Relaxed structures: amorphous Sc0.8Al0.2O0.91N0.39 on 4H-SiC

The learned potential PET-MAD made the insulator by melting and quenching. DFT then relaxed each cell, the stacks only partly.

A cell of the glass alone (Al10N19O45Sc39), relaxed in r2SCAN:
113
Lattice="11.1468 -0.0594 -0.1109 -0.0594 11.2535 0.0133 -0.1109 0.0133 11.2702" pbc="T T T"
Sc 7.548 1.277 0.032
O 5.905 2.824 0.022
N 4.794 10.747 0.355
Sc 7.632 7.034 0.488
O 3.006 3.696 0.588
Sc 0.899 4.316 0.558
N 10.112 4.889 0.689
O 0.441 2.08 0.78
O 0.505 10.454 0.772
O 7.419 10.62 0.839
Al 1.507 0.689 0.918
O 2.669 8.63 1.01
Sc 2.854 6.726 1.101
Sc 5.266 4.6 1.226
N 9.397 7.939 1.312
Sc 8.481 3.75 1.372
O 6.276 8.265 1.357
Sc 9.436 10.374 1.364
N 7.206 5.254 1.68
Al 10.267 6.337 1.809
O 9.369 1.181 1.87
O 0.944 6.523 1.919
Sc 0.819 8.748 2.047
Sc 5.772 10.275 2.06
O 6.924 1.973 2.215
Al 2.836 2.994 2.193
O 2.511 1.213 2.338
N 4.379 6.166 2.393
Sc 10.799 2.376 2.706
O 1.298 3.679 2.742
O 4.413 3.395 2.821
Al 5.654 7.482 2.826
Al 8.117 1.042 3.08
N 10.578 9.727 3.056
O 9.206 3.541 3.303
Sc 8.991 8.288 3.431
O 7.995 10.499 3.411
O 4.917 9.001 3.471
N 9.972 6.429 3.721
O 5.011 0.439 3.772
Sc 7.89 5.437 3.826
O 1.742 8.097 3.787
Al 3.267 0.736 3.916
Sc 5.888 2.352 3.936
N 7.06 7.288 4.073
Sc 4.272 5.123 4.201
Sc 0.949 6.346 4.179
O 2.352 10.631 4.546
N 11.045 1.581 4.577
O 6.162 4.286 4.589
Sc 0.293 10.733 4.619
Sc 3.403 8.773 4.681
N 7.774 1.456 4.853
O 3.247 2.175 4.93
O 2.345 4.976 4.854
Sc 1.372 3.056 5.227
Al 8.362 10.979 5.18
O 4.285 6.902 5.31
Sc 9.224 3.004 5.361
Sc 5.556 10.946 5.731
O 8.365 4.835 5.815
O 10.945 4.16 5.907
Sc 6.262 8.011 5.894
N 9.997 10.481 6.021
O 0.896 6.784 6.244
Sc 10.077 6.066 6.26
N 7.295 9.958 6.287
N 4.508 9.377 6.39
O 4.374 4.517 6.627
Sc 6.415 4.811 6.606
Sc 2.871 6.038 6.631
O 8.779 7.604 6.603
O 5.475 1.442 6.651
Sc 10.82 0.972 6.925
Sc 3.844 2.628 7.002
Al 8.94 9.327 6.979
N 1.461 2.26 7.178
O 9.26 2.077 7.328
O 6.419 6.653 7.556
Sc 7.156 1.569 7.856
Sc 0.402 4.006 7.98
Al 3.647 9.185 7.959
O 6.739 3.519 8.051
O 3.11 7.458 8.129
O 2.067 5.022 8.243
N 10.263 5.773 8.488
Sc 8.434 7.132 8.634
O 2.738 10.543 8.556
O 9.291 9.058 8.69
Sc 2.1 1.091 8.863
O 0.086 0.54 9.007
Sc 1.136 6.878 9.048
N 3.655 2.504 9.058
Sc 5.26 7.093 9.223
O 4.554 8.983 9.538
N 6.471 0.645 9.571
O 0.986 8.661 9.844
Sc 10.69 9.96 9.813
O 0.04 3.629 9.95
Sc 6.681 4.093 9.942
Sc 3.245 4.382 9.882
O 6.982 7.994 9.945
Al 9.603 4.7 10.079
O 8.04 5.658 10.053
Sc 10.211 1.778 10.283
N 4.972 5.45 10.417
Sc 6.222 9.951 10.427
Sc 4.622 1.385 10.519
N 8.52 2.987 10.542
O 9.383 0.02 10.715
O 1.818 5.837 10.726
Sc 3.025 9.854 10.731
O 2.471 0.633 10.84

A cell of the glass alone (Al10N19O45Sc39), relaxed in r2SCAN:
113
Lattice="11.5086 0.0445 -0.2125 0.0445 11.3129 0.0927 -0.2125 0.0927 11.3794" pbc="T T T"
Sc 8.406 1.847 -0.072
Sc 8.106 9.754 0.032
N 7.239 3.533 0.112
N 1.029 4.354 0.105
Sc 2.625 3.021 0.237
N 7.77 7.564 0.217
O 2.287 0.932 0.344
Al 10.802 4.083 0.633
O 2.629 7.283 1.036
N 4.516 3.598 1.104
N 10.085 2.501 1.228
Sc 1.157 6.029 1.342
N 11.166 7.625 1.329
Sc 1.073 9.249 1.314
O 5.246 8.132 1.618
Al 6.357 3.85 1.702
Al 6.841 7.225 1.717
Al 4.561 9.759 1.676
O 8.354 10.522 1.932
O 11.502 10.866 1.952
Sc 0.3 1.494 2.057
O 6.398 5.581 2.064
O 11.191 5.015 2.183
O 5.197 11.258 2.29
Sc 3.163 0.557 2.356
N 2.151 2.635 2.429
N 2.869 9.701 2.372
Al 3.558 3.845 2.679
O 2.521 5.392 2.845
Sc 3.622 7.237 2.851
Sc 10.027 6.886 2.953
O 7.978 7.342 3.109
Sc 9.304 2.954 3.329
N 7.162 3.303 3.35
Sc 10.026 10.453 3.367
Sc 6.841 10.766 3.378
Sc 0.939 4.113 3.689
O -0.058 2.371 3.863
O 9.308 5.045 3.915
Sc 7.244 5.421 3.961
O 2.606 0.41 4.216
O 5.088 6.5 4.21
O 10.227 8.431 4.196
O 6.125 9.073 4.249
O 9.354 1.157 4.325
N 4.14 3.632 4.406
O 2.847 7.851 4.592
O 8.412 10.233 4.6
O 6.243 0.599 4.876
Sc 7.895 8.376 5.037
Sc 2.232 9.834 4.985
Sc 6.173 2.701 5.095
O 0.072 10.695 5.123
Sc 2.952 2.073 5.157
Al 4.592 5.163 5.261
O 0.693 5.275 5.33
Sc 11.21 1.398 5.459
Sc 4.798 8.191 5.5
O 8.057 6.475 5.659
Sc 8.208 0.336 5.941
O 10.447 3.41 5.91
O 6.181 4.663 5.878
Sc 9.776 5.427 5.9
O 4.06 10.032 5.895
Sc 11.042 9.154 6.091
Sc 1.815 6.771 6.187
Al 5.156 11.352 6.278
O 4.416 1.654 6.477
N 1.583 2.2 6.596
O 7.58 2.216 6.607
O 3.81 6.057 6.583
O 10.585 7.105 6.689
N 1.456 8.675 6.702
O 6.263 7.95 6.847
Sc 0.742 3.934 7.001
O 9.862 0.84 7.147
Sc 6.972 5.921 7.322
N 8.59 9.493 7.294
Sc 9.447 2.909 7.648
O 8.634 4.804 7.583
N 6.229 11.025 7.688
Al 6.824 9.312 7.874
O 1.559 5.593 8.007
O 11.048 9.584 8.15
Sc 9.662 7.891 8.246
Sc 3.453 2.005 8.324
Sc 6.978 1.603 8.514
O 11.174 3.714 8.451
Sc 3.614 5.681 8.628
Sc 9.522 10.717 8.739
Sc 1.16 8.494 8.908
O 8.129 6.871 9.031
O 3.177 0.217 9.083
O 3.002 7.409 9.343
N 5.219 1.955 9.377
N 5.767 5.63 9.355
N 8.54 2.682 9.462
O 11.206 7.219 9.542
O 6.146 8.892 9.508
O 3.189 3.789 9.56
Sc 0.249 5.204 9.659
Sc 5.381 11.077 9.698
Sc 8.07 4.621 9.921
Al 6.674 7.242 10.006
N 7.446 0.166 10.165
O 9.437 9.282 10.257
Sc 5.193 3.719 10.475
N 1.646 9.488 10.719
Al 2.583 11.035 10.713
O 9.748 5.28 10.899
Sc 3.37 8.309 10.995
Sc 9.699 7.407 11.097
O 4.208 10.254 11.291

A cell of the glass alone (Al10N19O45Sc39), relaxed in r2SCAN:
113
Lattice="11.2213 0.0671 0.2119 0.0671 11.0618 -0.0597 0.2119 -0.0597 11.3393" pbc="T T T"
N 0.641 10.494 -0.04
O 10.619 7.648 0.192
Sc 9.691 4.936 0.337
O 5.356 2.428 0.431
O 8.079 3.503 0.379
Al 6.973 8.852 0.478
O 4.026 5.562 0.559
O 5.704 7.702 0.646
N 10.803 2.517 0.835
Sc 2.155 9.575 1.018
O 3.625 11.02 1.041
Sc 3.368 2.065 1.082
O 1.807 7.498 1.136
Sc 10.016 9.475 1.083
Al 0.209 0.825 1.205
O 7.545 1.089 1.308
N 0.279 5.203 1.336
Al 0.111 6.991 1.545
Sc 6.138 6.031 1.639
Sc 2.486 5.581 1.731
O 8.22 5.982 1.685
O 8.113 9.109 1.803
Sc 6.859 2.956 2.118
O 2.566 3.632 2.197
O 1.501 1.226 2.326
O 10.23 11.104 2.329
Sc 0.434 3.436 2.354
O 5.638 4.478 2.847
Sc 8.458 7.36 3.038
N 10.597 8.255 2.97
Sc 8.053 0.222 3.126
O 1.951 9.551 3.065
O 4.354 1.693 3.215
Sc 2.882 0.286 3.542
N 6.424 7.229 3.451
O 3.27 5.94 3.699
N 7.538 2.124 3.773
Sc 3.837 3.504 3.794
O 0.298 5.747 4.041
O 10.378 3.438 4.136
Sc 11.162 10.175 4.05
O 6.59 10.682 4.145
Sc 3.043 8.051 4.245
O 4.094 9.874 4.542
Sc 5.488 5.83 4.671
Al 10.981 7.495 4.728
Sc 6.024 8.877 4.7
O 9.27 0.082 4.875
O 9.294 6.581 4.927
Sc 5.949 1.423 5.04
Sc 9.053 2.27 5.186
N 2.343 3.21 5.21
Al 10.224 4.907 5.181
Sc 1.852 5.259 5.231
O 1.773 0.074 5.341
O 5.25 3.713 5.427
O 1.535 7.556 5.35
O 4.619 7.507 5.496
N 10.655 9.068 5.717
O 7.747 8.724 5.875
O 8.868 4.207 6.129
Al 9.094 9.925 6.145
Al 3.482 10.609 6.079
O 6.718 5.945 6.298
Al 8.16 7.001 6.275
Sc 1.152 1.769 6.546
N 4.307 1.077 6.573
N 7.256 1.797 6.673
O 10.421 1.938 6.77
Sc 3.739 3.282 6.831
O 11.351 5.116 6.753
O 3.147 5.422 6.8
Sc 6.899 3.878 6.856
Sc 1.014 9.083 6.857
N 3.155 9.182 7.213
Sc 4.011 7.251 7.468
O 9.027 10.54 7.849
N 8.911 6.822 7.906
O 1.186 0.065 8.014
Sc 8.843 1.658 8.09
O 1.957 3.06 8.1
Sc 5.576 1.342 8.221
Sc 9.727 4.899 8.173
Sc 1.519 5.055 8.172
N 5.248 3.342 8.497
O 8.182 3.68 8.551
O 5.514 7.552 8.764
N 0.466 8.528 8.804
Sc 2.85 10.246 8.901
Sc 7.261 6.62 9.228
N 2.959 6.136 9.425
Sc 7.885 10.239 9.531
O 4.35 0.263 9.584
O 10.428 1.635 9.608
Sc 9.907 7.507 9.623
Sc 11.11 10.665 9.602
N 11.256 4.721 9.734
N 7.411 1.3 9.755
Sc 0.817 2.835 10.024
Sc 6.959 3.503 10.083
Sc 4.059 4.307 10.075
O 8.906 5.769 10.196
O 6.064 5.296 10.278
Sc 1.636 7.55 10.251
O 8.055 8.284 10.271
Sc 4.573 7.108 10.543
N 3.356 8.897 10.533
O 2.774 2.908 10.834
O 9.421 10.482 10.789
Al 4.607 10.232 10.922
N 6.372 10.218 11.101
Sc 9.273 1.662 11.32
Al 6.548 0.923 11.367

A cell of the glass alone (Al10N19O45Sc39), relaxed in r2SCAN:
113
Lattice="11.6478 0.254 0.1228 0.254 11.7278 -0.1953 0.1228 -0.1953 11.1774" pbc="T T T"
Al 3.864 3.514 0.057
O 2.601 4.732 0.15
O 11.715 9.782 0.097
Sc 6.537 10.006 0.316
Sc 1.919 6.796 0.528
Sc 1.438 1.248 0.568
O 2.815 8.501 0.621
N 7.659 3.537 0.746
Sc 9.924 3.172 0.867
Al 10.508 5.923 0.967
Sc 10.233 8.959 1.079
N 6.454 0.593 1.168
O 7.332 6.681 1.38
Sc 1.504 10.003 1.455
N 9.295 0.973 1.633
O 5.561 8.909 1.635
O 4.376 3.41 1.738
O 11.668 7.16 1.736
N 8.351 9.655 1.746
O 11.598 2.487 1.912
Sc 6.253 2.599 1.877
O 1.412 0.199 2.328
N 9.853 4.867 2.372
Sc 8.178 11.585 2.382
Sc 7.846 5.138 2.51
Sc 3.897 8.246 2.462
N 2.596 6.591 2.57
Sc 3.03 4.6 2.683
O 11.32 10.228 2.691
Sc 10.947 0.736 2.816
O 1.073 4.516 2.823
Sc 7.11 8.288 2.757
Al 0.834 6.254 3.048
O 2.809 9.717 3.072
Sc 11.173 3.757 3.559
Sc 3.088 11.607 3.688
N 6.552 3.656 3.755
O 7.439 6.655 4.04
O 4.159 1.465 4.172
O 4.667 7.41 4.205
O 6.517 9.537 4.337
O 10.634 1.933 4.426
Al 4.877 3.054 4.458
N 3.825 4.609 4.61
Sc 10.593 9.917 4.558
O 9.257 11.557 4.621
O 0.639 6.619 4.726
Sc 5.787 5.807 4.895
O 1.352 0.078 5.076
Sc 2.776 6.623 5.066
O 0.305 3.711 5.363
Al 7.128 3.457 5.532
O 9.208 8.887 5.596
O 4.005 10.718 5.563
Al 9.54 1.371 5.717
Sc 5.059 8.802 5.719
Sc 7.648 10.365 5.66
Sc 0.702 1.784 5.875
O 7.638 5.034 6.126
O 8.129 2.231 6.169
Sc 7.94 7.351 6.155
N 11.681 10.069 6.17
Sc 4.425 0.883 6.335
N 5.425 2.971 6.297
O 3.029 8.248 6.272
Sc 2.119 10.116 6.309
Sc 0.288 5.412 6.433
Sc 3.393 3.921 6.624
O 5.804 6.867 6.563
O 6.393 0.176 6.672
O 2.607 2.062 6.697
N 2.298 5.601 6.823
N 6.714 9.164 7.123
N 10.699 1.474 7.161
Al 11.426 11.503 7.34
Sc 10.424 8.777 7.431
O 1.535 11.531 7.673
N 9.107 7.045 7.772
Sc 6.66 1.914 7.861
O 11.823 7.416 7.858
Sc 8.473 5.026 7.981
O 10.583 4.677 8.108
Sc 2.341 7.257 8.127
Sc 6.153 10.805 8.255
N 4.453 0.811 8.431
O 10.712 10.498 8.621
Sc 2.422 1.345 8.723
Sc 6.185 7.42 8.694
O 2.11 9.23 8.703
O 7.723 3.265 8.804
O 1.572 3.232 8.877
Sc 11.035 2.812 9.052
O 4.203 7.546 9.128
Sc 10.805 6.356 9.348
O 7.014 0.529 9.442
Sc 0.808 10.501 9.627
N 7.207 5.719 9.655
O 1.359 6.16 9.811
O 0.615 0.962 10.03
Sc 3.607 9.28 10.099
N 5.257 10.431 10.099
Al 1.335 4.391 10.15
O 7.229 8.376 10.227
O 9.731 2.1 10.264
O 5.441 3.131 10.326
Al 7.026 3.996 10.291
Sc 5.069 0.732 10.488
O 3.223 1.765 10.871
N 11.266 4.485 10.888
Al 7.973 6.891 10.884
Sc 8.223 1.084 11.02
O 2.374 10.835 10.968
N 9.822 7.039 11.092

A cell of the glass alone (Al10N19O45Sc39), relaxed in r2SCAN:
113
Lattice="11.4474 0.0873 -0.3781 0.0873 11.5011 0.1398 -0.3781 0.1398 11.0564" pbc="T T T"
O 2.226 4.248 -0.021
Al 4.888 6.904 0.124
Sc 6.159 9.371 0.182
Sc 4.815 1.5 0.366
Al 3.934 4.605 0.354
O 10.956 8.947 0.509
Al 1.78 5.907 0.561
O 9.542 11.27 0.566
Sc 9.701 3.688 0.793
O 0.81 0.03 1.009
Sc 2.827 10.768 1.01
Al 7.691 6.867 1.078
O 4.903 3.43 1.182
N 3.484 6.281 1.194
Sc 7.87 0.372 1.543
N 7.6 4.901 1.564
N 5.965 7.494 1.653
N 3.358 1.075 1.791
O 8.823 2.191 1.895
O 0.646 5.991 1.883
O 6.498 10.393 1.929
Sc 1.203 1.816 2.139
Sc 11.002 7.661 2.055
Sc 10.907 10.711 2.116
O 11.114 3.522 2.179
N 8.782 7.706 2.316
O 6.132 1.381 2.384
N 3.507 9.666 2.648
Sc 4.136 7.652 2.746
Sc 7.149 3.088 2.828
Sc 4.063 2.758 2.998
O 2.213 3.333 3.077
Sc 7.332 9.156 3.238
O 8.82 10.74 3.188
Sc 6.541 5.791 3.327
Sc 5.014 11.299 3.291
N 0.058 0.717 3.473
Sc 10.228 2.344 3.605
Sc 0.793 4.775 3.628
N 0.408 9.058 3.618
O 10.837 6.513 3.949
Al 9.171 7.097 3.958
Al 2.173 9.512 3.956
N 5.648 4.03 4.078
O 8.532 3.281 4.332
O 5.483 7.158 4.383
O 4.293 1.325 4.599
O 11.221 3.864 4.836
O 2.984 8.137 4.834
N 6.091 10.106 4.77
N 8.022 6.051 4.922
O 2.094 5.035 5.169
N 9.209 8.533 5.175
Sc 11.314 8.563 5.221
O 2.016 10.781 5.176
Al 0.236 0.247 5.264
Sc 9.023 10.662 5.273
N 9.841 1.086 5.431
O 6.851 1.502 5.633
Sc 9.553 4.731 5.571
Sc 4.842 8.619 5.657
Al 8.432 2.177 5.754
Sc 5.349 2.821 5.789
Sc 2.861 0.759 5.931
O 11.082 10.436 6.023
O 1.125 1.603 6.057
Sc 6.183 5.871 6.194
Sc 2.553 6.619 6.237
Al 8.63 7.281 6.394
Sc 1.43 3.608 6.476
Sc 6.318 11.163 6.634
O 3.443 2.712 6.939
O 8.759 3.46 6.911
O 0.927 7.506 7.033
O 9.898 6.155 7.065
N 4.476 6.777 7.098
O 8.196 10.93 7.123
O 5.692 4.235 7.204
Sc 10.252 0.269 7.475
N 7.257 7.08 7.518
O 5.14 9.592 7.459
O 3.123 0.148 7.813
O 2.171 5.201 7.783
O 5.585 1.172 7.983
Sc 4.139 4.98 8.231
Al 3.906 1.63 8.309
O 0.073 3.976 8.433
Sc 0.339 6.109 8.377
Sc 5.645 7.91 8.511
Sc 9.615 3.394 8.718
O 8.994 1.458 8.845
O 0.202 1.25 8.975
O 9.855 7.996 9.132
Sc 8.455 6.599 9.167
O 10.366 10.527 9.233
Sc 7.116 0.92 9.261
Sc 3.475 10.101 9.267
O 3.313 2.411 9.754
Sc 1.119 2.874 9.779
N 8.487 4.565 9.992
N 4.448 8.484 10.082
N 4.822 5.432 10.176
O 0.844 6.876 10.173
Sc 0.139 8.828 10.199
O 7.101 10.607 10.151
Sc 10.526 0.736 10.257
Sc 8.849 9.451 10.312
O 1.825 9.895 10.314
N 7.39 7.816 10.47
O 10.817 2.811 10.643
O 6.45 2.09 10.739
Sc 6.506 4.235 10.787
O 4.239 11.179 10.83

A cell of the glass alone (Al10N19O45Sc39), relaxed in r2SCAN:
113
Lattice="11.3264 -0.0731 -0.1936 -0.0731 11.4735 -0.0143 -0.1936 -0.0143 11.2325" pbc="T T T"
Al 7.807 8.59 0.012
N 2.087 5.176 0.138
O 1.282 1.992 0.183
N 1.562 10.672 0.236
Sc 7.316 3.072 0.331
O 7.549 10.355 0.288
Sc 4.104 4.448 0.409
Sc 11.2 9.453 0.436
N 10.44 4.526 0.516
O 7.652 5.345 0.504
N 9.369 7.789 0.549
O 3.289 8.312 0.64
Sc 10.727 2.406 0.839
Al 6.115 6.284 0.901
O 10.449 0.129 1.006
O 5.498 2.945 1.064
O 6.454 8.004 1.077
Al 9.307 5.943 1.237
O 8.727 1.98 1.272
Sc 4.978 1.029 1.473
Al 0.748 5.334 1.471
O 4.606 10.435 1.509
Sc 1.381 0.334 1.855
O 4.886 5.641 1.963
O 11.011 6.439 2.256
Sc 6.372 9.75 2.273
O 11.178 9.498 2.406
Sc 8.816 0.333 2.477
O 3.238 1.423 2.574
Sc 3.402 8.953 2.639
O 6.69 0.398 2.744
Sc 9.701 8.131 2.691
O 8.453 6.391 2.792
O 0.382 1.978 2.905
N 1.686 4.851 3.064
O 8.369 9.687 3.09
N 2.277 10.498 3.378
Sc 2.191 2.967 3.522
Sc 3.739 5.627 3.571
O 5.143 9.122 3.783
O 2.535 7.399 3.864
Al 3.121 0.429 4.16
Sc 0.765 6.377 4.163
N 8.866 1.384 4.272
O 3.844 3.737 4.388
Sc 7.406 5.945 4.38
Sc 0.728 9.725 4.421
Al 7.025 0.696 4.538
Sc 10.93 1.555 4.546
O 10.587 8.192 4.635
O 5.395 5.95 4.668
O 4.712 0.312 4.888
O 8.522 4.467 5.191
Sc 8.41 9.346 5.202
O 6.57 2.255 5.322
Al 5.315 10.152 5.269
O -0.092 11.279 5.31
N 2.304 1.622 5.381
Al 8.261 2.75 5.414
N 7.023 10.669 5.519
Sc 4.561 2.376 5.619
N 7.393 7.587 5.606
O 11.154 2.919 5.986
Sc 5.366 7.295 6.055
N 0.153 6.053 6.251
O 4.53 9.147 6.482
O 1.414 9.409 6.531
Sc 9.905 4.767 6.693
Sc -0.142 8.092 6.81
Sc 1.867 3.208 6.864
Sc 1.33 0.094 6.991
O 8.743 2.649 7.144
O 9.377 8.99 7.23
O 4.052 3.106 7.359
Sc 7.834 7.476 7.655
O 10.88 0.022 7.881
Sc 10.63 2.122 7.941
O 2.375 5.024 7.929
N 5.76 6.323 7.862
Sc 3.08 9.299 7.884
Al 0.807 5.771 7.977
O 5.587 0.989 8.288
Al 9.471 10.412 8.284
N 1.494 1.975 8.398
Sc 7.377 1.881 8.519
Sc 4.23 4.825 8.525
N 8.96 5.94 8.484
N -0.14 4.293 8.642
O 0.38 7.336 8.662
N 2.401 11.041 8.742
O 8.052 11.344 8.74
O 3.135 7.608 8.935
Sc 3.713 1.478 8.961
Sc 7.06 5.633 9.539
Sc 5.139 7.664 9.474
O 4.704 9.641 9.469
O 7.457 3.677 9.558
N 7.274 8.001 9.555
Sc 6.045 11.082 9.725
Sc 9.608 4.175 9.756
Sc 10.011 7.577 9.774
Sc 0.844 0.383 9.935
N 9.929 2.027 9.92
O 3.532 3.348 9.943
O 10.031 9.843 9.858
Sc 1.443 3.523 10.047
O 7.025 1.337 10.505
N 5.062 5.761 10.5
Sc 2.063 7.126 10.632
Sc 8.841 0.382 10.741
O 4.392 0.563 10.737
Sc 3.308 10.18 10.945
O 0.304 7.742 11.175
